Relaxed structures from a DFT study of these cases:
- the reaction HfCp(NMe2)3 → Hf(C5H5)(NMe2)2* + NMe2* (with further changes of bonds; HfCp(NMe2)3 = (cyclopentadienyl)tris(dimethylamido)hafnium) on Cu2O(100) with 5.6 bridging OH per nm² (a model of copper's native oxide)
- the reaction O-H* + HfCp(NMe2)3 → O-Hf(C5H5)(NMe2)2* + HNMe2 (HfCp(NMe2)3 = (cyclopentadienyl)tris(dimethylamido)hafnium) on Cu2O(100) with 5.6 bridging OH per nm² (a model of copper's native oxide)
- (cyclopentadienyl)tris(dimethylamido)hafnium adsorbed on Cu2O(100) with 5.6 bridging OH per nm² (a model of copper's native oxide)

They can include metastable forms and reference structures, such as a clean host or a free molecule. Learned potentials proposed many of the starting structures, and made any amorphous part.

A slab (C11Cu64H39HfN3O40), relaxed in r2SCAN+rVV10 with the first 56 atoms held:
158
Lattice="11.9648 0 0 0 11.9648 0 0 0 32.5" pbc="T T F"
H 2.984 0.804 6.008
H 8.967 0.816 6.012
H 5.975 3.802 6.002
H 11.955 3.81 6.005
H 2.991 6.791 6.003
H 8.97 6.787 6
H -0.001 9.783 6.015
H 5.982 9.79 6.003
O 5.976 2.989 6.521
O 11.957 2.994 6.521
O 2.989 5.976 6.522
O 8.971 5.975 6.521
O 5.98 8.975 6.521
O 11.962 8.967 6.53
O 2.984 11.954 6.526
O 8.966 11.963 6.525
Cu 1.565 0.014 7.71
Cu 4.402 0.014 7.711
Cu 7.549 0.019 7.712
Cu 10.384 0.017 7.71
Cu 1.411 3.013 7.706
Cu 4.558 3.011 7.706
Cu 7.394 3.013 7.707
Cu 10.54 3.014 7.707
Cu 1.57 6.001 7.706
Cu 4.406 5.999 7.708
Cu 7.552 5.999 7.706
Cu 10.388 6.001 7.708
Cu 1.416 8.988 7.714
Cu 4.563 8.997 7.706
Cu 7.397 8.995 7.708
Cu 10.542 8.988 7.713
O 5.975 0.001 8.656
O 2.984 2.988 8.651
O 8.967 2.99 8.653
O 5.98 5.982 8.652
O 11.962 5.983 8.652
O 2.992 8.972 8.655
O 8.968 8.971 8.656
O 11.957 11.963 8.655
Cu 2.983 1.487 9.714
Cu 5.978 1.505 9.71
Cu 8.969 1.488 9.714
Cu 11.958 1.503 9.708
Cu 2.985 4.491 9.708
Cu 5.98 4.481 9.716
Cu 8.97 4.493 9.71
Cu 11.96 4.482 9.714
Cu 2.989 7.469 9.715
Cu 5.978 7.486 9.708
Cu 8.969 7.469 9.718
Cu 11.961 7.485 9.71
Cu 2.986 10.476 9.71
Cu 5.977 10.464 9.718
Cu 8.969 10.476 9.71
Cu 11.958 10.46 9.715
O 0.046 2.989 10.79
O 5.974 2.99 10.793
O 2.973 5.977 10.791
O 8.912 5.977 10.795
O 0.029 8.969 10.79
O 5.982 8.971 10.793
O 3.014 11.963 10.784
O 8.93 11.963 10.787
Cu 7.487 2.99 11.839
Cu 10.502 2.982 11.842
Cu 1.463 5.963 11.844
Cu 7.492 8.966 11.843
Cu 10.482 8.956 11.834
Cu 1.516 11.946 11.836
Cu 10.447 11.954 11.822
Cu 1.537 2.988 11.877
Cu 4.515 3.014 11.909
Cu 4.437 6.001 11.899
Cu 7.417 5.991 11.879
Cu 10.414 5.957 11.854
Cu 1.517 8.966 11.874
Cu 4.509 8.957 11.89
Cu 4.476 11.94 11.888
Cu 7.452 11.954 11.882
O 8.994 2.987 12.891
O 11.921 5.937 12.904
O 8.99 8.961 12.908
O 0.001 11.931 12.86
O 3.023 3.013 12.979
O 5.922 6.019 12.972
O 3.012 8.96 12.951
O 5.958 11.927 12.961
Cu 9.035 1.415 13.845
Cu 11.943 1.529 13.817
Cu 6.159 4.407 13.832
Cu 11.9 7.529 13.829
Cu 11.894 10.374 13.828
Cu 2.938 1.438 13.912
Cu 6.146 1.534 13.879
Cu 11.942 4.361 13.856
Cu 9.002 4.551 13.86
Cu 2.741 7.38 13.852
Cu 9.003 7.382 13.856
Cu 6.209 7.578 13.902
Cu 6.238 10.38 13.897
Cu 2.88 10.546 13.867
Cu 9.053 10.543 13.855
Cu 2.775 4.55 13.954
O 2.759 -0.001 15.049
O 9.072 0.002 15.04
O 11.912 2.921 15.026
O 6.402 2.975 14.989
O 11.835 8.958 15.016
O 2.692 6.001 15.076
O 9.072 5.968 15.052
O 6.55 8.982 15.062
H 10.97 8.932 15.446
H 9.908 0.036 15.52
H 0.774 2.896 15.525
H 8.277 5.963 15.601
H 5.752 3.003 15.701
H 1.947 6.057 15.703
H 3.469 11.902 15.699
H 4.094 8.295 15.837
H 5.928 9.053 15.796
H 5.02 5.005 15.941
H 1.643 9.113 16.435
H 5.459 6.615 16.469
H 11.218 6.655 16.635
H 0.184 4.493 16.845
C 5.32 5.593 16.826
C 3.786 8.652 16.812
C 2.471 9.062 17.129
H 6.298 5.211 17.165
H 11.914 8.02 17.534
H 4.053 3.418 17.645
C 11.756 6.942 17.552
H 1.733 4.23 17.672
C 0.798 4.798 17.702
N 1.053 6.233 17.674
N 4.33 5.509 17.872
C 4.567 8.7 17.997
H 5.606 8.419 18.095
C 4.318 4.163 18.417
H 11.088 6.707 18.396
Hf 2.879 6.869 18.383
C 2.434 9.355 18.511
H 0.25 4.499 18.609
H 5.308 3.883 18.808
C 3.727 9.137 19.048
H 1.566 9.675 19.071
H 3.593 4.073 19.228
H 4.017 9.267 20.08
N 2.633 6.34 20.334
H 0.541 6.225 20.367
H 4.706 6.415 20.672
C 1.387 6.205 21.056
C 3.77 6.322 21.23
H 1.348 5.257 21.614
H 3.818 5.381 21.797
H 1.247 7.014 21.79
H 3.732 7.142 21.966

A slab (Cu64H16O40), relaxed in r2SCAN+rVV10 with the first 56 atoms held:
120
Lattice="11.9648 0 0 0 11.9648 0 0 0 32.5" pbc="T T F"
H 2.984 0.804 6.008
H 8.967 0.816 6.012
H 5.975 3.802 6.002
H 11.955 3.81 6.005
H 2.991 6.791 6.003
H 8.97 6.787 6
H -0.001 9.783 6.015
H 5.982 9.79 6.003
O 5.976 2.989 6.521
O 11.957 2.994 6.521
O 2.989 5.976 6.522
O 8.971 5.975 6.521
O 5.98 8.975 6.521
O 11.962 8.967 6.53
O 2.984 11.954 6.526
O 8.966 11.963 6.525
Cu 1.565 0.014 7.71
Cu 4.402 0.014 7.711
Cu 7.549 0.019 7.712
Cu 10.384 0.017 7.71
Cu 1.411 3.013 7.706
Cu 4.558 3.011 7.706
Cu 7.394 3.013 7.707
Cu 10.54 3.014 7.707
Cu 1.57 6.001 7.706
Cu 4.406 5.999 7.708
Cu 7.552 5.999 7.706
Cu 10.388 6.001 7.708
Cu 1.416 8.988 7.714
Cu 4.563 8.997 7.706
Cu 7.397 8.995 7.708
Cu 10.542 8.988 7.713
O 5.975 0.001 8.656
O 2.984 2.988 8.651
O 8.967 2.99 8.653
O 5.98 5.982 8.652
O 11.962 5.983 8.652
O 2.992 8.972 8.655
O 8.968 8.971 8.656
O 11.957 11.963 8.655
Cu 2.983 1.487 9.714
Cu 5.978 1.505 9.71
Cu 8.969 1.488 9.714
Cu 11.958 1.503 9.708
Cu 2.985 4.491 9.708
Cu 5.98 4.481 9.716
Cu 8.97 4.493 9.71
Cu 11.96 4.482 9.714
Cu 2.989 7.469 9.715
Cu 5.978 7.486 9.708
Cu 8.969 7.469 9.718
Cu 11.961 7.485 9.71
Cu 2.986 10.476 9.71
Cu 5.977 10.464 9.718
Cu 8.969 10.476 9.71
Cu 11.958 10.46 9.715
O 0.005 2.989 10.789
O 5.988 2.99 10.79
O 2.983 5.977 10.789
O 8.953 5.978 10.793
O 0.001 8.97 10.793
O 5.991 8.97 10.789
O 2.977 11.962 10.791
O 8.967 11.962 10.791
Cu 1.498 2.987 11.864
Cu 4.499 2.986 11.865
Cu 7.48 2.989 11.865
Cu 10.482 2.986 11.866
Cu 1.491 5.974 11.863
Cu 4.471 5.977 11.868
Cu 7.467 5.977 11.876
Cu 10.451 5.978 11.861
Cu 1.496 8.966 11.863
Cu 4.5 8.97 11.861
Cu 7.481 8.97 11.867
Cu 10.476 8.968 11.87
Cu 1.49 11.96 11.87
Cu 4.47 11.961 11.863
Cu 7.477 11.959 11.869
Cu 10.458 11.96 11.865
O 3.001 2.987 12.927
O 8.981 2.99 12.927
O 5.967 5.981 12.937
O 11.954 5.973 12.921
O 3.001 8.97 12.921
O 8.978 8.969 12.934
O 5.972 11.963 12.924
O 11.957 11.961 12.933
Cu 2.993 1.413 13.871
Cu 8.984 1.417 13.874
Cu 0.015 1.571 13.877
Cu 6.006 1.569 13.874
Cu 0.006 4.404 13.873
Cu 5.995 4.407 13.88
Cu 2.997 4.563 13.868
Cu 8.988 4.561 13.877
Cu 2.991 7.397 13.866
Cu 8.985 7.394 13.878
Cu 0.009 7.546 13.868
Cu 5.993 7.556 13.879
Cu 0.009 10.385 13.874
Cu 5.996 10.393 13.875
Cu 3 10.543 13.869
Cu 8.989 10.545 13.875
O 8.958 0 15.06
O 5.982 2.985 15.062
O 11.95 2.988 15.063
O 2.931 5.981 15.052
O 8.951 5.977 15.065
O 5.976 8.977 15.062
O 11.947 8.963 15.055
O 2.952 11.959 15.056
H 9.769 0.002 15.584
H 0.798 2.992 15.583
H 6.797 2.987 15.58
H 3.72 5.982 15.609
H 9.76 5.978 15.592
H 0.79 8.963 15.584
H 6.79 8.977 15.582
H 3.754 11.962 15.592

A slab (Cu64H16O40), relaxed in r2SCAN+rVV10 with the first 56 atoms held:
120
Lattice="11.9648 0 0 0 11.9648 0 0 0 32.5" pbc="T T F"
H 2.984 0.804 6.008
H 8.967 0.816 6.012
H 5.975 3.802 6.002
H 11.955 3.81 6.005
H 2.991 6.791 6.003
H 8.97 6.787 6
H -0.001 9.783 6.015
H 5.982 9.79 6.003
O 5.976 2.989 6.521
O 11.957 2.994 6.521
O 2.989 5.976 6.522
O 8.971 5.975 6.521
O 5.98 8.975 6.521
O 11.962 8.967 6.53
O 2.984 11.954 6.526
O 8.966 11.963 6.525
Cu 1.565 0.014 7.71
Cu 4.402 0.014 7.711
Cu 7.549 0.019 7.712
Cu 10.384 0.017 7.71
Cu 1.411 3.013 7.706
Cu 4.558 3.011 7.706
Cu 7.394 3.013 7.707
Cu 10.54 3.014 7.707
Cu 1.57 6.001 7.706
Cu 4.406 5.999 7.708
Cu 7.552 5.999 7.706
Cu 10.388 6.001 7.708
Cu 1.416 8.988 7.714
Cu 4.563 8.997 7.706
Cu 7.397 8.995 7.708
Cu 10.542 8.988 7.713
O 5.975 0.001 8.656
O 2.984 2.988 8.651
O 8.967 2.99 8.653
O 5.98 5.982 8.652
O 11.962 5.983 8.652
O 2.992 8.972 8.655
O 8.968 8.971 8.656
O 11.957 11.963 8.655
Cu 2.983 1.487 9.714
Cu 5.978 1.505 9.71
Cu 8.969 1.488 9.714
Cu 11.958 1.503 9.708
Cu 2.985 4.491 9.708
Cu 5.98 4.481 9.716
Cu 8.97 4.493 9.71
Cu 11.96 4.482 9.714
Cu 2.989 7.469 9.715
Cu 5.978 7.486 9.708
Cu 8.969 7.469 9.718
Cu 11.961 7.485 9.71
Cu 2.986 10.476 9.71
Cu 5.977 10.464 9.718
Cu 8.969 10.476 9.71
Cu 11.958 10.46 9.715
O 5.978 2.99 10.792
O 11.957 2.99 10.788
O 2.991 5.977 10.789
O 8.975 5.978 10.793
O 5.974 8.971 10.79
O 11.959 8.97 10.792
O 2.989 11.962 10.791
O 8.973 11.962 10.791
Cu 1.485 2.986 11.861
Cu 4.488 2.986 11.867
Cu 7.471 2.987 11.864
Cu 10.471 2.987 11.869
Cu 1.503 5.976 11.867
Cu 4.483 5.976 11.862
Cu 7.485 5.976 11.869
Cu 10.468 5.977 11.866
Cu 1.488 8.968 11.864
Cu 4.486 8.968 11.869
Cu 7.468 8.967 11.863
Cu 10.47 8.967 11.87
Cu 1.501 11.959 11.869
Cu 4.482 11.959 11.864
Cu 7.484 11.959 11.867
Cu 10.466 11.959 11.865
O 2.985 2.986 12.926
O 8.97 2.987 12.929
O 0.005 5.977 12.929
O 5.984 5.976 12.927
O 2.986 8.969 12.929
O 8.967 8.967 12.927
O 0.001 11.958 12.929
O 5.983 11.958 12.927
Cu 3.004 1.414 13.873
Cu 8.987 1.413 13.874
Cu 0.008 1.568 13.874
Cu 5.995 1.566 13.873
Cu 0.01 4.403 13.875
Cu 5.994 4.403 13.873
Cu 3.006 4.558 13.873
Cu 8.989 4.56 13.875
Cu 3.008 7.396 13.875
Cu 8.989 7.395 13.875
Cu 5.99 7.549 13.874
Cu 0.004 7.551 13.875
Cu 0.003 10.384 13.875
Cu 5.991 10.385 13.874
Cu 3.005 10.542 13.875
Cu 8.988 10.54 13.873
O 5.964 2.984 15.058
O 11.939 2.985 15.061
O 2.979 5.976 15.058
O 8.96 5.977 15.061
O 5.956 8.967 15.06
O 11.93 8.967 15.063
O 2.975 11.961 15.059
O 8.958 11.959 15.058
H 0.78 2.984 15.591
H 6.772 2.985 15.587
H 3.787 5.975 15.586
H 9.768 5.977 15.589
H 0.769 8.967 15.598
H 6.762 8.967 15.59
H 3.783 11.961 15.587
H 9.767 11.96 15.586

A slab (C9Cu64H32HfN2O40), relaxed in r2SCAN+rVV10 with the first 56 atoms held:
148
Lattice="11.9648 0 0 0 11.9648 0 0 0 32.5" pbc="T T F"
H 2.984 0.804 6.008
H 8.967 0.816 6.012
H 5.975 3.802 6.002
H 11.955 3.81 6.005
H 2.991 6.791 6.003
H 8.97 6.787 6
H -0.001 9.783 6.015
H 5.982 9.79 6.003
O 5.976 2.989 6.521
O 11.957 2.994 6.521
O 2.989 5.976 6.522
O 8.971 5.975 6.521
O 5.98 8.975 6.521
O 11.962 8.967 6.53
O 2.984 11.954 6.526
O 8.966 11.963 6.525
Cu 1.565 0.014 7.71
Cu 4.402 0.014 7.711
Cu 7.549 0.019 7.712
Cu 10.384 0.017 7.71
Cu 1.411 3.013 7.706
Cu 4.558 3.011 7.706
Cu 7.394 3.013 7.707
Cu 10.54 3.014 7.707
Cu 1.57 6.001 7.706
Cu 4.406 5.999 7.708
Cu 7.552 5.999 7.706
Cu 10.388 6.001 7.708
Cu 1.416 8.988 7.714
Cu 4.563 8.997 7.706
Cu 7.397 8.995 7.708
Cu 10.542 8.988 7.713
O 5.975 0.001 8.656
O 2.984 2.988 8.651
O 8.967 2.99 8.653
O 5.98 5.982 8.652
O 11.962 5.983 8.652
O 2.992 8.972 8.655
O 8.968 8.971 8.656
O 11.957 11.963 8.655
Cu 2.983 1.487 9.714
Cu 5.978 1.505 9.71
Cu 8.969 1.488 9.714
Cu 11.958 1.503 9.708
Cu 2.985 4.491 9.708
Cu 5.98 4.481 9.716
Cu 8.97 4.493 9.71
Cu 11.96 4.482 9.714
Cu 2.989 7.469 9.715
Cu 5.978 7.486 9.708
Cu 8.969 7.469 9.718
Cu 11.961 7.485 9.71
Cu 2.986 10.476 9.71
Cu 5.977 10.464 9.718
Cu 8.969 10.476 9.71
Cu 11.958 10.46 9.715
O 8.991 0 10.788
O 0.011 2.988 10.782
O 5.956 2.989 10.789
O 3 5.977 10.792
O 9.033 5.978 10.793
O 5.898 8.972 10.789
O 11.935 8.969 10.796
O 3.01 11.963 10.791
Cu 7.464 3.017 11.837
Cu 10.482 3.011 11.846
Cu 4.511 5.982 11.847
Cu 7.397 8.964 11.844
Cu 10.418 8.953 11.843
Cu 10.5 11.922 11.846
Cu 7.498 -0.001 11.862
Cu 1.49 2.995 11.868
Cu 4.474 2.99 11.875
Cu 1.535 6.003 11.902
Cu 7.531 5.989 11.851
Cu 10.529 5.995 11.875
Cu 1.432 8.953 11.909
Cu 4.414 8.969 11.88
Cu 1.533 11.902 11.878
Cu 4.499 11.961 11.874
O 2.976 3.001 12.942
O 8.972 3.05 12.886
O 6.025 5.993 12.901
O 8.899 8.966 12.891
O 0.03 11.84 12.927
O 6.005 11.961 12.935
O 0.048 6.022 12.976
O 2.928 8.961 12.972
Cu 9.009 1.47 13.81
Cu 11.959 1.472 13.824
Cu 11.941 4.38 13.816
Cu 8.969 7.391 13.847
Cu 8.979 10.594 13.758
Cu 3.067 1.429 13.879
Cu 6.039 1.58 13.865
Cu 6.054 4.42 13.852
Cu 3.156 4.563 13.886
Cu 9.047 4.59 13.88
Cu 3.146 7.394 13.901
Cu 5.985 7.555 13.872
Cu 11.762 7.606 13.895
Cu 11.765 10.311 13.928
Cu 5.953 10.391 13.89
Cu 3.061 10.543 13.892
O 9.041 0.041 14.975
O 11.897 2.916 14.967
O 6.057 3.006 15.045
O 3.086 0.014 15.058
O 3.294 5.971 15.072
O 9.026 5.996 15.064
O 5.823 8.965 15.059
O 11.549 8.957 15.132
H 9.916 0.033 15.385
H 0.727 2.914 15.517
H 6.888 3.002 15.536
H 4.175 5.972 15.467
H 3.907 0.01 15.566
H 9.856 6.068 15.576
H 6.511 8.971 15.734
H 0.667 5.177 15.948
H 8.45 9.649 15.915
H 1.266 6.79 16.304
H 1.462 10.439 16.458
C 0.685 5.963 16.72
C 8.813 9.371 16.896
Hf 11.167 8.431 16.986
H 10.596 4.386 17.084
N 11.302 6.376 17.096
H 8.195 7.247 17.106
H 2.832 9.646 17.24
C 1.813 10.032 17.408
C 8.686 8.114 17.524
H 9.852 11.238 17.542
H 1.246 5.574 17.582
C 10.603 5.276 17.732
C 9.586 10.209 17.737
H 9.569 5.538 17.949
N 0.932 8.989 17.887
H 1.893 10.867 18.121
H 11.091 4.984 18.675
C 9.361 8.184 18.772
C 9.911 9.475 18.905
H 2.382 8.052 19.099
C 1.36 8.454 19.159
H 9.454 7.381 19.487
H 0.704 7.637 19.476
H 10.503 9.835 19.733
H 1.358 9.217 19.954

A slab (C9Cu64H32HfN2O40), relaxed in r2SCAN+rVV10 with the first 56 atoms held:
148
Lattice="11.9648 0 0 0 11.9648 0 0 0 32.5" pbc="T T F"
H 2.984 0.804 6.008
H 8.967 0.816 6.012
H 5.975 3.802 6.002
H 11.955 3.81 6.005
H 2.991 6.791 6.003
H 8.97 6.787 6
H -0.001 9.783 6.015
H 5.982 9.79 6.003
O 5.976 2.989 6.521
O 11.957 2.994 6.521
O 2.989 5.976 6.522
O 8.971 5.975 6.521
O 5.98 8.975 6.521
O 11.962 8.967 6.53
O 2.984 11.954 6.526
O 8.966 11.963 6.525
Cu 1.565 0.014 7.71
Cu 4.402 0.014 7.711
Cu 7.549 0.019 7.712
Cu 10.384 0.017 7.71
Cu 1.411 3.013 7.706
Cu 4.558 3.011 7.706
Cu 7.394 3.013 7.707
Cu 10.54 3.014 7.707
Cu 1.57 6.001 7.706
Cu 4.406 5.999 7.708
Cu 7.552 5.999 7.706
Cu 10.388 6.001 7.708
Cu 1.416 8.988 7.714
Cu 4.563 8.997 7.706
Cu 7.397 8.995 7.708
Cu 10.542 8.988 7.713
O 5.975 0.001 8.656
O 2.984 2.988 8.651
O 8.967 2.99 8.653
O 5.98 5.982 8.652
O 11.962 5.983 8.652
O 2.992 8.972 8.655
O 8.968 8.971 8.656
O 11.957 11.963 8.655
Cu 2.983 1.487 9.714
Cu 5.978 1.505 9.71
Cu 8.969 1.488 9.714
Cu 11.958 1.503 9.708
Cu 2.985 4.491 9.708
Cu 5.98 4.481 9.716
Cu 8.97 4.493 9.71
Cu 11.96 4.482 9.714
Cu 2.989 7.469 9.715
Cu 5.978 7.486 9.708
Cu 8.969 7.469 9.718
Cu 11.961 7.485 9.71
Cu 2.986 10.476 9.71
Cu 5.977 10.464 9.718
Cu 8.969 10.476 9.71
Cu 11.958 10.46 9.715
O 8.943 0.001 10.79
O 6.039 2.991 10.795
O 11.933 2.987 10.786
O 2.991 5.976 10.786
O 8.963 5.98 10.796
O 0.033 8.969 10.791
O 5.964 8.971 10.79
O 2.954 11.962 10.792
Cu 7.437 0.015 11.846
Cu 1.483 2.956 11.828
Cu 4.529 2.967 11.839
Cu 7.469 8.971 11.842
Cu 10.468 3.024 11.897
Cu 7.514 3.054 11.901
Cu 1.497 5.97 11.856
Cu 4.478 5.978 11.867
Cu 7.479 5.993 11.881
Cu 10.461 5.989 11.862
Cu 1.519 8.958 11.879
Cu 4.488 8.966 11.885
Cu 10.502 8.972 11.857
Cu 1.462 11.917 11.871
Cu 10.423 11.931 11.875
Cu 4.442 11.962 11.869
O 5.945 0.019 12.929
O 3.005 2.922 12.862
O -0.001 5.966 12.919
O 5.974 5.989 12.937
O 8.981 9.003 12.886
O 11.92 11.855 12.931
O 8.999 3.113 12.999
O 3.006 8.962 12.966
Cu 0.042 4.359 13.817
Cu 2.982 4.478 13.829
Cu 8.842 10.571 13.826
Cu 2.975 1.386 13.866
Cu 0.021 1.468 13.852
Cu 8.882 1.5 13.863
Cu 5.98 1.595 13.878
Cu 5.957 4.417 13.881
Cu 2.962 7.348 13.857
Cu 0.077 7.533 13.877
Cu 8.997 7.475 13.894
Cu 5.975 7.566 13.877
Cu 0.07 10.3 13.902
Cu 5.978 10.405 13.875
Cu 2.977 10.561 13.879
Cu 9.086 4.674 13.975
O 8.761 0.04 14.993
O 0.038 2.916 14.984
O 2.89 5.893 15.005
O 2.925 0.003 15.092
O 5.954 3.005 15.079
O 9.009 6.112 15.124
O 0.155 8.91 15.074
O 5.986 8.987 15.067
H 7.896 0.05 15.423
H 0.849 2.912 15.509
H 6.83 8.96 15.535
H 3.737 0.003 15.614
H 6.782 3.036 15.575
H 3.648 5.9 15.602
H 9.771 6.275 15.715
H 2.857 9.243 16.024
H 0.689 5.794 16.336
H 10.356 11.198 16.319
H 11.206 4.776 16.463
H 3.905 7.996 16.706
C 3.099 8.706 16.947
C 11.808 5.535 16.982
Hf 0.015 8.524 16.996
C 10.719 10.71 17.212
N 11.009 6.714 17.319
H 0.823 11.506 17.409
N 1.933 8.042 17.478
H 3.524 9.438 17.656
H 9.321 5.517 17.761
H 9.001 9.423 17.794
C 0.03 10.88 17.797
H 0.252 5.055 17.885
C 10.005 9.772 17.989
C 9.922 6.324 18.202
H 9.254 7.161 18.398
H 2.958 6.483 18.466
C 2.246 7.297 18.676
C 0.093 10.069 18.959
H 1.346 6.843 19.102
C 10.833 9.377 19.074
H 10.3 5.951 19.167
H 2.701 7.933 19.452
H 0.942 9.972 19.62
H 10.576 8.666 19.845

A slab (Cu64H16O40), relaxed in r2SCAN+rVV10 with the first 56 atoms held:
120
Lattice="11.9648 0 0 0 11.9648 0 0 0 32.5" pbc="T T F"
H 2.984 0.804 6.008
H 8.967 0.816 6.012
H 5.975 3.802 6.002
H 11.955 3.81 6.005
H 2.991 6.791 6.003
H 8.97 6.787 6
H -0.001 9.783 6.015
H 5.982 9.79 6.003
O 5.976 2.989 6.521
O 11.957 2.994 6.521
O 2.989 5.976 6.522
O 8.971 5.975 6.521
O 5.98 8.975 6.521
O 11.962 8.967 6.53
O 2.984 11.954 6.526
O 8.966 11.963 6.525
Cu 1.565 0.014 7.71
Cu 4.402 0.014 7.711
Cu 7.549 0.019 7.712
Cu 10.384 0.017 7.71
Cu 1.411 3.013 7.706
Cu 4.558 3.011 7.706
Cu 7.394 3.013 7.707
Cu 10.54 3.014 7.707
Cu 1.57 6.001 7.706
Cu 4.406 5.999 7.708
Cu 7.552 5.999 7.706
Cu 10.388 6.001 7.708
Cu 1.416 8.988 7.714
Cu 4.563 8.997 7.706
Cu 7.397 8.995 7.708
Cu 10.542 8.988 7.713
O 5.975 0.001 8.656
O 2.984 2.988 8.651
O 8.967 2.99 8.653
O 5.98 5.982 8.652
O 11.962 5.983 8.652
O 2.992 8.972 8.655
O 8.968 8.971 8.656
O 11.957 11.963 8.655
Cu 2.983 1.487 9.714
Cu 5.978 1.505 9.71
Cu 8.969 1.488 9.714
Cu 11.958 1.503 9.708
Cu 2.985 4.491 9.708
Cu 5.98 4.481 9.716
Cu 8.97 4.493 9.71
Cu 11.96 4.482 9.714
Cu 2.989 7.469 9.715
Cu 5.978 7.486 9.708
Cu 8.969 7.469 9.718
Cu 11.961 7.485 9.71
Cu 2.986 10.476 9.71
Cu 5.977 10.464 9.718
Cu 8.969 10.476 9.71
Cu 11.958 10.46 9.715
O 5.987 2.99 10.791
O 11.963 2.99 10.789
O 2.981 5.977 10.789
O 8.96 5.978 10.794
O 5.981 8.971 10.79
O 11.961 8.97 10.792
O 2.985 11.962 10.791
O 8.968 11.962 10.789
Cu 1.494 2.985 11.858
Cu 4.497 2.987 11.866
Cu 7.477 2.989 11.869
Cu 10.477 2.987 11.869
Cu 1.489 5.977 11.865
Cu 4.47 5.975 11.867
Cu 7.468 5.978 11.87
Cu 10.45 5.977 11.872
Cu 1.492 8.971 11.861
Cu 4.492 8.967 11.866
Cu 7.47 8.966 11.868
Cu 10.473 8.969 11.87
Cu 1.495 11.96 11.867
Cu 4.479 11.962 11.862
Cu 7.481 11.959 11.868
Cu 10.458 11.96 11.862
O 2.994 2.981 12.922
O 8.979 2.987 12.931
O 5.967 5.977 12.93
O 11.954 5.979 12.934
O 2.991 8.971 12.926
O 8.973 8.968 12.93
O 5.98 11.959 12.925
O 11.958 11.961 12.925
Cu 2.993 1.409 13.87
Cu 8.982 1.413 13.876
Cu 0.01 1.573 13.866
Cu 5.995 1.562 13.877
Cu 0.031 4.407 13.884
Cu 5.985 4.404 13.876
Cu 2.981 4.554 13.869
Cu 8.97 4.561 13.875
Cu 2.99 7.399 13.876
Cu 8.968 7.396 13.876
Cu 0.028 7.551 13.884
Cu 5.964 7.55 13.876
Cu 0.003 10.384 13.865
Cu 5.978 10.391 13.877
Cu 2.997 10.544 13.873
Cu 8.983 10.541 13.876
O 3.055 5.974 15.048
O 0.003 2.984 15.065
O 5.938 2.982 15.054
O 8.928 5.978 15.06
O 0.001 8.974 15.065
O 5.909 8.972 15.054
O 2.949 11.96 15.062
O 8.953 11.959 15.061
H 0.824 2.952 15.572
H 6.724 2.992 15.614
H 2.286 5.976 15.629
H 9.729 5.978 15.599
H 0.823 9.007 15.569
H 6.691 8.961 15.619
H 3.754 11.961 15.595
H 9.762 11.96 15.588
